Relaxed structures from a DFT study of Sn on Al's site in GaAl7N8 (Cm)

They can include metastable forms and reference structures, such as a clean host or a free molecule. Learned potentials proposed many of the starting structures, and made any amorphous part.

A periodic cell (Al27Ga4N32Sn, charge +1), relaxed in DD-RSH-CAM:
64
Lattice="-5.0094 -6.2314 -5.3961 5.0094 -6.2314 5.3961 -5.0098 -6.2314 5.3975" pbc="T T T"
Al -5.005 -7.783 -2.699
N -4.376 -9.342 -1.857
Al -2.487 -9.35 -1.815
Al -2.516 -6.259 -1.751
N -4.415 -6.224 -1.797
N -6.917 -9.245 -0.059
Ga -4.95 -9.316 -0.021
N -1.934 -9.343 -0.006
Al -0.044 -9.318 -0.016
Al -5.003 -6.223 0.013
N -1.95 -6.237 0.025
Ga 0 -6.229 0.007
N -1.899 -3.107 0.027
Al 0.006 -3.116 0.011
Sn -7.495 -10.908 0.915
N -4.431 -10.935 0.92
Al -2.512 -10.9 0.904
N 0.494 -10.876 0.92
Al -2.503 -7.793 0.914
N 0.619 -7.831 0.917
N -4.389 -7.746 0.929
Al -2.497 -4.669 0.914
N 0.615 -4.641 0.923
N 0.617 -1.578 0.918
N -6.909 -14.007 2.7
Al -5.006 -14.015 2.702
N -1.892 -14.006 2.691
Al -4.95 -10.905 2.736
N -1.93 -10.9 2.705
Al -0.047 -10.903 2.736
Al -5.007 -7.79 2.701
N -1.891 -7.81 2.693
Al 0.007 -7.799 2.695
N -1.901 -4.669 2.716
Al 0.004 -4.671 2.698
N -6.862 -10.909 2.828
Al -2.515 -15.551 3.548
Al -2.489 -6.257 3.549
N -4.416 -15.577 3.603
N -4.378 -12.473 3.571
Al -2.488 -12.465 3.604
N 0.626 -9.355 3.56
N -4.41 -9.335 3.609
Al -2.514 -9.343 3.601
Al 2.519 -9.318 3.646
N -4.384 -6.231 3.563
N 0.6 -6.235 3.579
Al 2.495 -6.226 3.577
N -1.86 -6.331 5.341
N -1.898 -12.445 5.4
N -1.951 -9.362 5.396
Ga -0.001 -9.354 5.405
Al 0.06 -6.259 5.379
Ga 4.954 -6.265 5.371
N 3.018 -6.233 5.386
Al -2.503 -13.967 6.304
Al -2.501 -10.907 6.303
N 0.623 -10.935 6.324
Al -2.504 -7.836 6.306
N 0.618 -7.768 6.324
Al 2.504 -7.79 6.309
N -1.901 -14.024 8.096
N -1.894 -10.908 8.095
Al 0.004 -10.905 8.097

A periodic cell (Al27Ga4N32Sn, charge -1), relaxed in DD-RSH-CAM:
64
Lattice="-5.0094 -6.2314 -5.3961 5.0094 -6.2314 5.3961 -5.0098 -6.2314 5.3975" pbc="T T T"
Al -4.995 -7.769 -2.707
N -4.385 -9.341 -1.89
Al -2.512 -9.317 -1.854
Al -7.499 -9.33 -1.808
N -4.413 -6.212 -1.793
Al -2.488 -6.216 -1.777
Al -2.453 -3.119 -1.765
N -6.822 -9.243 -0.071
N -2.034 -9.211 -0.088
Ga -4.891 -9.346 -0.008
Al -0.139 -9.313 -0.026
N -1.951 -6.214 0.028
Ga -0.002 -6.239 0.005
N -1.89 -3.118 0.038
Sn -7.578 -10.959 0.935
N -4.303 -10.935 0.921
Al -2.272 -10.889 0.904
N -0.32 -10.858 0.909
N 0.625 -7.851 0.904
Al -2.53 -7.755 0.905
N -4.398 -7.727 0.943
Al -2.498 -4.665 0.916
N 0.621 -4.642 0.911
N 0.629 -1.566 0.909
N -6.9 -13.985 2.68
Al -5.002 -14.022 2.703
N -1.882 -14.007 2.695
Al -4.862 -10.904 2.724
Al -0.116 -10.903 2.723
Al -5 -7.78 2.709
N -1.883 -7.816 2.677
Al 0.016 -7.814 2.684
N -1.894 -4.669 2.706
Al 0.006 -4.672 2.686
N -6.718 -10.9 2.895
N -2.016 -10.9 2.852
N 0.615 -6.237 3.531
Al 2.491 -6.248 3.549
N -4.409 -15.58 3.614
N -4.369 -12.505 3.586
Al -2.499 -12.484 3.641
N 0.64 -9.368 3.557
N -4.397 -9.301 3.625
Al -2.522 -9.323 3.637
Al -2.448 -6.256 3.58
N -4.364 -6.228 3.575
N -1.703 -6.387 5.288
N 2.944 -6.331 5.325
N -1.897 -12.461 5.432
Al 0.004 -12.456 5.41
N -1.945 -9.354 5.426
Al -4.998 -9.338 5.407
Ga 0.002 -9.349 5.401
Al 0.159 -6.249 5.38
Ga 4.915 -6.245 5.38
Al -2.481 -14.026 6.294
Al -2.494 -10.908 6.306
N 0.62 -10.935 6.329
Al -2.472 -7.778 6.283
N 0.636 -7.796 6.343
Al 2.502 -7.812 6.312
N -1.888 -14.038 8.085
N -1.882 -10.903 8.098
Al 0.02 -10.906 8.113

A periodic cell (Al27Ga4N32Sn, charge -2, net moment 1 μB), relaxed in DD-RSH-CAM:
64
Lattice="-5.0094 -6.2314 -5.3961 5.0094 -6.2314 5.3961 -5.0098 -6.2314 5.3975" pbc="T T T"
Al -5.007 -7.776 -2.699
N -4.371 -9.345 -1.894
Al -2.499 -9.307 -1.852
Al -2.505 -6.173 -1.856
Al -7.513 -9.373 -1.753
N -4.436 -6.227 -1.773
Al -2.446 -3.113 -1.779
N -2.02 -9.207 -0.087
Ga -4.886 -9.335 -0.004
Al -0.116 -9.322 -0.037
N -6.785 -9.188 -0.048
N -1.958 -6.207 -0.01
N -1.889 -3.108 0.032
Sn -7.676 -11.033 0.823
N -4.286 -10.932 0.916
Al -2.269 -10.88 0.911
N -0.326 -10.852 0.917
N 0.628 -7.845 0.897
N -4.378 -7.718 0.95
Al -2.517 -7.741 0.894
Al -2.491 -4.663 0.897
N 0.623 -4.642 0.899
N 0.614 -1.577 0.908
N -6.891 -13.987 2.682
Al -4.999 -14.011 2.692
N -1.889 -14.024 2.711
Al -4.867 -10.89 2.718
Al -0.092 -10.914 2.723
Al -4.998 -7.782 2.702
N -1.881 -7.797 2.667
Al 0.014 -7.804 2.68
N -1.877 -4.665 2.68
Al 0.015 -4.669 2.675
N -6.694 -10.854 2.899
N -2.003 -10.896 2.86
N 0.636 -6.229 3.52
N -4.426 -15.562 3.591
N -4.358 -12.498 3.575
Al -2.488 -12.485 3.644
N 0.641 -9.36 3.554
N -4.376 -9.289 3.621
Al -2.505 -9.308 3.635
N -4.384 -6.234 3.555
Al -2.46 -6.22 3.597
Al 2.506 -6.239 3.552
N -1.651 -6.461 5.252
N 2.951 -6.324 5.333
Ga -5.023 -12.466 5.382
Al 0.001 -12.46 5.419
N -1.9 -12.444 5.442
Al -5.001 -9.34 5.393
N -1.946 -9.348 5.433
Ga 0 -9.338 5.401
Al 0.18 -6.254 5.372
Ga 4.926 -6.238 5.375
Al -2.472 -14.014 6.3
Al -2.495 -10.897 6.306
N 0.624 -10.929 6.324
Al -2.477 -7.757 6.295
N 0.658 -7.795 6.342
Al 2.517 -7.813 6.324
N -1.885 -14.023 8.09
N -1.879 -10.896 8.097
Al 0.022 -10.898 8.108

A periodic cell (Al27Ga4N32Sn, charge -3), relaxed in DD-RSH-CAM:
64
Lattice="-5.0094 -6.2314 -5.3961 5.0094 -6.2314 5.3961 -5.0098 -6.2314 5.3975" pbc="T T T"
Al -5.056 -7.822 -2.664
N -4.352 -9.369 -1.844
N -4.415 -6.266 -1.757
Al -2.503 -6.257 -1.756
Al -2.462 -3.174 -1.836
Al -2.486 -9.333 -1.749
Al -4.886 -12.448 0.02
Ga -5.073 -9.393 0.025
N -1.897 -9.282 -0.008
N -1.951 -6.252 0.047
Ga -0.004 -6.245 0.024
N -1.91 -3.161 -0.039
Al -0.01 -3.114 0.017
Ga -0.049 -0.078 -0.018
Sn -7.264 -10.63 0.754
Al -2.503 -7.823 0.928
Al -2.5 -4.688 0.908
N 0.648 -1.606 0.936
N -4.092 -11.081 1.006
Al -2.191 -10.984 0.967
N -0.144 -10.968 0.976
N -4.363 -7.78 0.961
N 0.609 -7.821 0.952
N 0.574 -4.624 0.951
N -1.886 -13.981 2.394
N -6.895 -14.012 2.72
Al -4.994 -14.032 2.704
Al -4.822 -10.983 2.716
Al -4.995 -7.829 2.696
N -1.886 -7.834 2.722
Al 0.006 -7.83 2.713
N -1.903 -4.66 2.719
Al -0.008 -4.663 2.736
Al -0.099 -10.961 2.783
N -6.758 -10.986 2.856
N -1.952 -10.973 2.929
Al -2.517 -15.444 3.446
Al 2.494 -6.243 3.518
N -4.418 -15.598 3.577
N -4.326 -12.561 3.637
N -4.403 -9.354 3.633
N 0.639 -9.393 3.565
N -4.364 -6.259 3.559
Al -2.467 -6.255 3.603
N 0.599 -6.248 3.559
Al -2.513 -9.384 3.657
Al -2.392 -12.691 3.766
N -1.762 -14.495 4.763
N 3.032 -6.341 5.235
N -1.787 -6.357 5.342
Al -4.974 -15.627 5.432
Al -0.056 -12.527 5.442
Ga -0.017 -9.391 5.406
N -1.954 -9.293 5.446
N -1.904 -12.218 5.584
Al 2.462 -7.806 6.145
Al -2.513 -13.872 6.262
N 0.633 -10.964 6.331
Al -2.483 -7.758 6.328
N 0.595 -7.816 6.301
Al -2.541 -10.775 6.385
N -1.891 -14.059 8.054
N -1.884 -10.872 8.143
Al 0.015 -10.925 8.106

A periodic cell (Al27Ga4N32Sn, net moment 1 μB), relaxed in DD-RSH-CAM:
64
Lattice="-5.0094 -6.2314 -5.3961 5.0094 -6.2314 5.3961 -5.0098 -6.2314 5.3975" pbc="T T T"
Al -4.999 -7.777 -2.698
N -4.392 -9.342 -1.854
Al -2.502 -9.34 -1.827
N -4.431 -6.215 -1.79
Al -2.515 -6.226 -1.794
N -6.947 -9.315 -0.021
Ga -4.984 -9.347 -0.008
N -1.967 -9.321 -0.03
Al -0.076 -9.291 -0.032
N -1.965 -6.235 0.011
Ga -0.012 -6.223 -0.002
N -1.894 -3.091 0.05
N -4.405 -10.943 0.925
Al -2.483 -10.892 0.904
N 0.323 -10.822 0.906
N -4.411 -7.754 0.924
Al -2.526 -7.788 0.889
N 0.613 -7.819 0.906
Al -2.5 -4.666 0.903
N 0.614 -4.638 0.914
N 0.61 -1.577 0.915
Sn -7.566 -11.045 0.982
N -6.897 -14.011 2.7
Al -5 -14.01 2.698
N -1.887 -14.015 2.717
Al -4.922 -10.892 2.747
N -1.949 -10.9 2.73
Al -0.064 -10.891 2.732
Al -5.002 -7.784 2.704
N -1.889 -7.823 2.651
Al 0.009 -7.795 2.684
N -1.896 -4.67 2.696
Al 0.006 -4.669 2.689
N -6.781 -10.853 2.934
Al -2.471 -6.267 3.523
N -4.418 -15.571 3.596
Al -2.514 -15.575 3.578
N -4.367 -12.477 3.574
Al -2.487 -12.47 3.619
N -4.387 -9.312 3.616
Al -2.505 -9.33 3.609
N 0.629 -9.345 3.563
N -4.377 -6.226 3.562
N 0.626 -6.229 3.55
Al 2.506 -6.222 3.572
Al 2.531 -9.301 3.664
N -1.758 -6.415 5.228
N -1.902 -12.463 5.415
Al 0.002 -12.456 5.411
N -1.952 -9.362 5.408
Al -5 -9.34 5.406
Ga -0.004 -9.344 5.407
Al 0.098 -6.266 5.36
N 3.009 -6.241 5.384
Ga 4.953 -6.246 5.38
Al -2.506 -14.006 6.309
Al -2.502 -10.909 6.303
N 0.618 -10.933 6.322
Al -2.496 -7.788 6.295
N 0.639 -7.773 6.331
Al 2.514 -7.787 6.33
N -1.892 -14.014 8.101
N -1.888 -10.901 8.094
Al 0.011 -10.9 8.099
